Relaxed point defects in DyAsO4 (I41/amd)

Each is one defect in a periodic cell, named by the atoms that it adds and removes. Nearby atoms may have rearranged, and its site needn't be the most stable one. Unless it was free, the lattice is the bulk crystal's, which may come from another functional.

Ge in place of one As atom (As7Dy8GeO32, atomic moments summing to 0.8 μB), loosely relaxed in HSE06:
48
Lattice="0 7.0588 -6.2846 7.0588 0 -6.2846 -7.0588 0 -6.2846" pbc="T T T"
O 1.294 5.304 -16.059
O -1.278 5.303 -16.046
As 0.013 5.302 -14.961
O -3.536 6.564 -14.469
O 3.543 6.57 -14.458
O 0.002 4.026 -13.861
O 0.061 6.602 -13.878
As -3.523 5.288 -13.364
As 3.534 5.282 -13.364
Dy 0.021 1.76 -13.335
O -4.799 5.28 -12.262
O -2.238 5.319 -12.271
O 2.258 5.291 -12.262
O 4.819 5.256 -12.27
Dy 0.012 5.263 -11.81
O -0.033 0.43 -11.39
O -0.029 3.085 -11.39
O -3.532 3.038 -10.689
O 3.492 3.034 -10.639
Ge -0.194 1.759 -10.286
Dy -3.522 5.28 -10.225
Dy 3.536 5.291 -10.224
O -1.279 5.272 -9.76
O 1.293 5.272 -9.772
O 1.298 1.758 -9.146
O -1.336 1.755 -8.99
As 0.013 5.273 -8.673
Dy -3.524 1.758 -8.616
Dy 3.625 1.757 -8.608
O -3.541 4.008 -8.185
O 3.543 4.001 -8.173
O 0.053 3.976 -7.587
O 0.006 6.554 -7.579
Dy -0.067 1.761 -7.035
O -4.817 1.754 -6.59
O 2.24 1.755 -6.62
O 4.81 1.758 -6.587
O -2.269 1.759 -6.533
As -3.567 1.757 -5.46
As 3.507 1.758 -5.502
Dy 0.012 5.308 -5.53
O -0.002 0.472 -5.023
O 0 3.044 -5.024
O -3.563 0.479 -4.356
O 3.526 0.477 -4.404
As 0.021 1.759 -3.931
O -1.257 1.758 -2.825
O 1.295 1.759 -2.829

Ge in place of one As atom (As7Dy8GeO32, charge -1), loosely relaxed in HSE06:
48
Lattice="0 7.0588 -6.2846 7.0588 0 -6.2846 -7.0588 0 -6.2846" pbc="T T T"
O -1.29 5.303 -16.037
O 1.288 5.305 -16.036
As -0.002 5.301 -14.946
O -3.535 6.571 -14.456
O 3.535 6.571 -14.457
O -0.003 4.01 -13.864
O 0 6.558 -13.823
As -3.53 5.294 -13.356
As 3.529 5.293 -13.356
Dy -0.001 1.763 -13.31
O -4.808 5.286 -12.256
O -2.253 5.301 -12.255
O 2.251 5.298 -12.256
O 4.806 5.289 -12.255
Dy -0.001 5.246 -11.795
O -0.001 0.447 -11.388
O 0.002 3.081 -11.39
O -3.517 3.053 -10.676
O 3.517 3.053 -10.676
Ge -0.001 1.764 -10.213
Dy -3.53 5.293 -10.214
Dy 3.528 5.293 -10.213
O -1.29 5.28 -9.752
O 1.288 5.281 -9.751
O -1.318 1.764 -9.039
O 1.317 1.768 -9.038
As -0.002 5.286 -8.661
Dy -3.48 1.763 -8.633
Dy 3.481 1.764 -8.632
O -3.537 4.015 -8.171
O 3.534 4.015 -8.17
O 0 6.577 -7.58
O -0.004 4.029 -7.536
Dy -0.001 1.764 -7.117
O -4.795 1.762 -6.606
O -2.247 1.765 -6.563
O 2.246 1.762 -6.562
O 4.794 1.764 -6.605
As -3.538 1.764 -5.482
As 3.537 1.763 -5.482
Dy -0.001 5.343 -5.51
O -0.001 0.474 -5.023
O 0.001 3.054 -5.024
O -3.544 0.475 -4.391
O 3.539 0.475 -4.39
As 0 1.764 -3.928
O -1.291 1.764 -2.835
O 1.29 1.766 -2.834

Ge in place of one As atom (As7Dy8GeO32, charge +1), loosely relaxed in HSE06:
48
Lattice="0 7.0588 -6.2846 7.0588 0 -6.2846 -7.0588 0 -6.2846" pbc="T T T"
O 1.281 5.314 -16.058
O -1.286 5.305 -16.046
As 0.005 5.296 -14.958
O -3.54 6.578 -14.458
O 3.544 6.577 -14.446
O 0.005 4.026 -13.853
O 0.01 6.595 -13.871
Dy -0.002 1.763 -13.388
As -3.53 5.294 -13.362
As 3.529 5.294 -13.351
O -4.815 5.279 -12.268
O -2.246 5.31 -12.267
O 2.247 5.304 -12.253
O 4.812 5.284 -12.253
Dy -0.001 5.32 -11.813
O -0.012 0.447 -11.378
O 0.011 3.081 -11.382
O -3.507 3.048 -10.654
O 3.518 3.049 -10.665
Ge -0.001 1.766 -10.214
Dy -3.531 5.293 -10.214
Dy 3.529 5.294 -10.212
O -1.283 5.268 -9.772
O 1.284 5.281 -9.762
O -1.317 1.758 -9.046
O 1.317 1.772 -9.047
As -0.005 5.29 -8.673
Dy -3.557 1.765 -8.616
Dy 3.556 1.764 -8.614
O -3.544 4.009 -8.16
O 3.539 4.01 -8.174
O -0.008 3.991 -7.584
O -0.007 6.56 -7.569
Dy -0.001 1.762 -7.039
O -4.833 1.759 -6.558
O -2.264 1.756 -6.572
O 2.262 1.771 -6.573
O 4.83 1.769 -6.557
As -3.534 1.759 -5.468
As 3.532 1.77 -5.468
Dy 0 5.266 -5.528
O -0.003 0.48 -5.026
O 0.001 3.047 -5.028
O -3.557 0.481 -4.37
O 3.539 0.479 -4.38
As -0.001 1.764 -3.929
O -1.285 1.765 -2.832
O 1.282 1.763 -2.831
